Relaxed structures: P63/mmc AuSn(10-11) on P213 RuSi(100)

3 cells of AuSn(10-11) on 4 of RuSi(100), with [1-10-1] along [010]; the film is strained by +2.3% and −1.2% in the plane and −0.5% along its normal. The learned potential PET-MAD placed the film on the substrate, for up to three pairs of terminations. DFT then relaxed up to 6 Å on each side of the interface, with the rest of the substrate held and the rest of the film rigid, and the same atoms of each slab alone.

The interface (24 Au, 80 Ru, 80 Si and 24 Sn atoms), relaxed in r2SCAN+rVV10:
208
Lattice="9.4023 0 0 0 9.4023 0 0 0 48" pbc="T T F"
Ru 0.489 2.013 6.86
Ru 5.19 2.013 6.86
Si 2.884 2.802 6.892
Si 7.585 2.802 6.892
Ru 0.489 6.714 6.86
Ru 5.19 6.714 6.86
Si 2.884 7.503 6.892
Si 7.585 7.503 6.892
Si 0.423 4.338 7.588
Si 5.124 4.338 7.588
Si 0.423 9.039 7.588
Si 5.124 9.039 7.588
Ru 2.851 0.481 7.743
Ru 7.552 0.481 7.743
Ru 2.851 5.182 7.743
Ru 7.552 5.182 7.743
Si 4.277 1.938 9.082
Si 8.978 1.938 9.082
Ru 1.84 2.915 9.075
Ru 6.542 2.915 9.075
Si 4.277 6.639 9.082
Si 8.978 6.639 9.082
Ru 1.84 7.616 9.075
Ru 6.542 7.616 9.075
Si 1.954 0.434 9.956
Si 6.655 0.434 9.956
Si 1.954 5.135 9.956
Si 6.655 5.135 9.956
Ru 4.151 4.15 10.094
Ru 8.852 4.15 10.094
Ru 4.151 8.851 10.094
Ru 8.852 8.851 10.094
Ru 0.548 1.786 11.314
Ru 5.249 1.786 11.314
Ru 0.548 6.488 11.314
Ru 5.249 6.488 11.314
Si 2.766 2.766 11.467
Si 7.468 2.766 11.467
Si 2.766 7.467 11.467
Si 7.468 7.467 11.467
Si 0.413 4.288 12.286
Si 5.114 4.288 12.286
Si 0.413 8.99 12.286
Si 5.114 8.99 12.286
Ru 2.915 0.565 12.438
Ru 7.616 0.565 12.438
Ru 2.915 5.266 12.438
Ru 7.616 5.266 12.438
Ru 1.786 2.915 13.659
Ru 6.487 2.915 13.659
Ru 1.786 7.616 13.659
Ru 6.487 7.616 13.659
Si 4.288 1.938 13.811
Si 8.99 1.938 13.811
Si 4.288 6.639 13.811
Si 8.99 6.639 13.811
Si 1.938 0.413 14.637
Si 6.639 0.413 14.637
Si 1.938 5.114 14.637
Si 6.639 5.114 14.637
Ru 4.136 4.136 14.789
Ru 8.838 4.136 14.789
Ru 4.136 8.838 14.789
Ru 8.838 8.838 14.789
Ru 0.565 1.786 16.01
Ru 5.266 1.786 16.01
Ru 0.565 6.487 16.01
Ru 5.266 6.487 16.01
Si 2.763 2.763 16.162
Si 7.465 2.763 16.162
Si 2.763 7.465 16.162
Si 7.465 7.465 16.162
Si 0.413 4.288 16.988
Si 5.114 4.288 16.988
Si 0.413 8.99 16.988
Si 5.114 8.99 16.988
Ru 2.915 0.565 17.14
Ru 7.616 0.565 17.14
Ru 2.915 5.266 17.14
Ru 7.616 5.266 17.14
Ru 1.786 2.915 18.361
Ru 6.487 2.915 18.361
Ru 1.786 7.616 18.361
Ru 6.487 7.616 18.361
Si 4.288 1.938 18.513
Si 8.99 1.938 18.513
Si 4.288 6.639 18.513
Si 8.99 6.639 18.513
Si 1.938 0.413 19.338
Si 6.639 0.413 19.338
Si 1.938 5.114 19.338
Si 6.639 5.114 19.338
Ru 4.136 4.136 19.49
Ru 8.838 4.136 19.49
Ru 4.136 8.838 19.49
Ru 8.838 8.838 19.49
Ru 0.565 1.786 20.711
Ru 5.266 1.786 20.711
Ru 0.565 6.487 20.711
Ru 5.266 6.487 20.711
Si 2.763 2.763 20.863
Si 7.465 2.763 20.863
Si 2.763 7.465 20.863
Si 7.465 7.465 20.863
Si 0.413 4.288 21.689
Si 5.114 4.288 21.689
Si 0.413 8.99 21.689
Si 5.114 8.99 21.689
Ru 2.915 0.565 21.841
Ru 7.616 0.565 21.841
Ru 2.915 5.266 21.841
Ru 7.616 5.266 21.841
Ru 1.786 2.915 23.062
Ru 6.487 2.915 23.062
Ru 1.786 7.616 23.062
Ru 6.487 7.616 23.062
Si 4.288 1.938 23.214
Si 8.99 1.938 23.214
Si 4.288 6.639 23.214
Si 8.99 6.639 23.214
Si 1.939 0.418 24.047
Si 6.638 0.418 24.047
Si 1.94 5.105 24.041
Si 6.634 5.109 24.037
Ru 4.137 4.129 24.173
Ru 8.844 4.132 24.18
Ru 4.137 8.847 24.193
Ru 8.849 8.834 24.184
Ru 0.567 1.789 25.414
Ru 5.242 1.806 25.409
Ru 0.555 6.475 25.397
Ru 5.236 6.477 25.381
Si 2.761 7.458 25.531
Si 7.436 7.481 25.531
Si 2.76 2.776 25.577
Si 7.443 2.788 25.551
Si 0.385 4.253 26.416
Si 5.103 4.259 26.409
Si 0.397 9.001 26.411
Si 5.104 9.017 26.407
Ru 2.911 0.578 26.534
Ru 7.581 0.599 26.456
Ru 2.896 5.234 26.472
Ru 7.579 5.262 26.454
Ru 1.831 7.553 27.729
Ru 6.456 7.572 27.709
Ru 1.773 2.84 27.809
Ru 6.48 2.831 27.806
Si 4.269 6.628 27.856
Si 9.009 6.611 27.864
Si 4.251 1.946 28.043
Si 8.96 1.923 28.019
Si 1.71 5.179 28.528
Si 6.453 5.2 28.538
Si 6.504 0.458 28.618
Si 1.742 0.448 28.656
Ru 8.796 8.91 28.718
Ru 4.137 4.328 28.936
Ru 8.797 4.342 28.875
Ru 4.133 8.935 28.901
Sn 2.663 6.959 30.373
Sn 6.655 3.228 30.488
Au 5.415 6.69 30.462
Sn 8.162 6.846 30.479
Sn 2.049 3.232 30.57
Sn 9.302 0.373 31.113
Au 2.633 0.614 31.116
Sn 5.309 9.325 31.265
Au 9.287 4.578 31.559
Au 4.4 4.281 31.839
Au 7.277 1.451 32.509
Au 1.044 7.56 32.484
Sn 5.826 6.147 33.461
Sn 2.777 0.017 33.804
Sn 9.065 3.081 33.818
Au 2.623 2.928 33.899
Au 8.738 5.977 33.976
Au 5.718 9.043 34.023
Sn 5.355 2.65 34.138
Sn 2.358 5.663 34.054
Sn 8.524 8.769 34.198
Au 0.872 1.207 35.49
Au 7.141 4.341 35.49
Au 4.006 7.475 35.49
Sn 2.645 2.973 36.83
Sn 8.913 6.107 36.83
Sn 5.779 9.241 36.83
Au 5.497 2.692 37.047
Au 2.363 5.826 37.047
Au 8.631 8.96 37.047
Sn 8.323 2.385 37.203
Sn 5.189 5.519 37.203
Sn 2.055 8.653 37.203
Au 3.816 1.009 38.539
Au 0.682 4.143 38.539
Au 6.95 7.277 38.539
Sn 5.654 2.835 39.857
Sn 2.52 5.969 39.857
Sn 8.789 9.103 39.857
Au 8.466 2.509 40.122
Au 5.331 5.643 40.122
Au 2.197 8.777 40.122
Sn 1.783 2.099 40.394
Sn 8.052 5.233 40.394
Sn 4.917 8.367 40.394
Au 6.671 0.719 41.225
Au 3.537 3.853 41.225
Au 0.403 6.987 41.225

The strained slab of P63/mmc AuSn(10-11) alone (24 Au and 24 Sn atoms), relaxed in r2SCAN+rVV10:
48
Lattice="9.4023 0 0 0 9.4023 0 0 0 24" pbc="T T F"
Sn 9.358 0.342 6.642
Sn 6.224 3.475 6.642
Sn 3.09 6.61 6.642
Au 2.809 0.103 7.061
Sn 2.336 2.764 7.086
Au 9.077 3.238 7.061
Sn 8.604 5.898 7.085
Au 5.943 6.372 7.061
Sn 5.47 9.032 7.085
Au 7.264 1.355 8.301
Au 4.13 4.489 8.301
Au 0.995 7.623 8.301
Sn 9.011 3.06 9.818
Sn 5.876 6.194 9.818
Sn 2.742 9.328 9.818
Au 2.487 2.833 9.958
Au 8.755 5.967 9.957
Au 5.621 9.101 9.957
Sn 5.369 2.586 10.079
Sn 2.235 5.721 10.079
Sn 8.503 8.855 10.079
Au 0.872 1.166 11.538
Au 7.14 4.3 11.538
Au 4.006 7.434 11.538
Sn 2.644 2.932 12.877
Sn 8.912 6.066 12.877
Sn 5.778 9.2 12.877
Au 5.497 2.651 13.094
Au 2.363 5.785 13.094
Au 8.631 8.919 13.094
Sn 8.323 2.344 13.251
Sn 5.189 5.478 13.251
Sn 2.055 8.612 13.251
Au 3.816 0.968 14.587
Au 0.682 4.102 14.587
Au 6.95 7.236 14.587
Sn 5.654 2.794 15.905
Sn 2.52 5.928 15.905
Sn 8.788 9.062 15.905
Au 8.465 2.468 16.17
Au 5.331 5.602 16.17
Au 2.197 8.736 16.17
Sn 1.783 2.058 16.442
Sn 8.051 5.192 16.442
Sn 4.917 8.326 16.442
Au 6.67 0.678 17.273
Au 3.536 3.812 17.273
Au 0.402 6.946 17.273

The strained slab of P63/mmc AuSn(10-11) alone (24 Au and 24 Sn atoms), relaxed in r2SCAN+rVV10:
48
Lattice="9.4023 0 0 0 9.4023 0 0 0 24" pbc="T T F"
Au 3.647 0.443 6.771
Au 0.513 3.577 6.772
Au 6.781 6.711 6.771
Sn 8.133 1.795 7.439
Sn 4.999 4.929 7.439
Sn 1.865 8.063 7.439
Au 5.436 2.231 7.869
Au 2.301 5.365 7.869
Au 8.569 8.499 7.869
Sn 2.643 2.573 8.075
Sn 8.912 5.707 8.075
Sn 5.777 8.841 8.074
Au 0.819 0.753 9.334
Au 7.087 3.887 9.334
Au 3.953 7.021 9.335
Sn 5.323 2.125 10.746
Sn 2.189 5.259 10.746
Sn 8.457 8.393 10.746
Au 2.466 2.401 10.902
Au 8.734 5.535 10.902
Au 5.6 8.669 10.901
Sn 9.003 2.669 11.055
Sn 5.87 5.804 11.055
Sn 2.735 8.938 11.055
Au 7.24 0.91 12.463
Au 4.106 4.045 12.463
Au 0.972 7.179 12.463
Sn 2.363 2.292 13.866
Sn 8.631 5.426 13.866
Sn 5.497 8.56 13.866
Au 8.908 2.572 14.022
Au 5.774 5.706 14.022
Au 2.64 8.84 14.022
Sn 6.063 2.862 14.18
Sn 2.929 5.997 14.18
Sn 9.197 9.131 14.18
Au 4.32 1.112 15.606
Au 1.186 4.246 15.606
Au 7.454 7.38 15.606
Sn 8.834 2.489 16.936
Sn 5.7 5.623 16.936
Sn 2.566 8.757 16.936
Au 6.157 2.941 16.985
Au 3.023 6.075 16.985
Au 9.291 9.209 16.985
Sn 6.41 0.06 17.273
Sn 3.276 3.194 17.273
Sn 0.142 6.329 17.273
